Relaxed structures from a DFT study of gaseous TaCl3(OH); name: trichloro(hydroxo)tantalum

They can include metastable forms and fragments. An ion may have rearranged or come apart. Learned potentials proposed many of the starting structures.

The neutral form of TaCl3(OH) (3 Cl, 1 H, 1 O and 1 Ta atoms, doublet), relaxed in ωB97X-D3(BJ):
6
pbc="F F F"
Ta -0.062 0.24 0.252
Cl -1.203 1.968 -0.731
Cl -1.537 -0.349 1.906
Cl 1.866 0.453 1.474
O 0.526 -0.731 -1.237
H 0.41 -1.581 -1.664

The cation of TaCl3(OH) (3 Cl, 1 H, 1 O and 1 Ta atoms, charge +1, singlet), relaxed in ωB97X-D3(BJ):
6
pbc="F F F"
Ta -0.068 0.25 0.292
Cl -0.812 2.163 -0.537
Cl -1.589 -0.596 1.659
Cl 1.806 0.613 1.414
O 0.248 -0.907 -1.053
H 0.416 -1.523 -1.775

The anion of TaCl3(OH) (3 Cl, 1 H, 1 O and 1 Ta atoms, charge -1, singlet), relaxed in ωB97X-D3(BJ):
6
pbc="F F F"
Ta -0.262 0.199 0.203
Cl -2.001 1.326 -0.915
Cl -1.022 0.875 2.358
Cl 1.533 -0.968 1.291
O 0.486 -0.439 -1.451
H 1.266 -0.994 -1.486
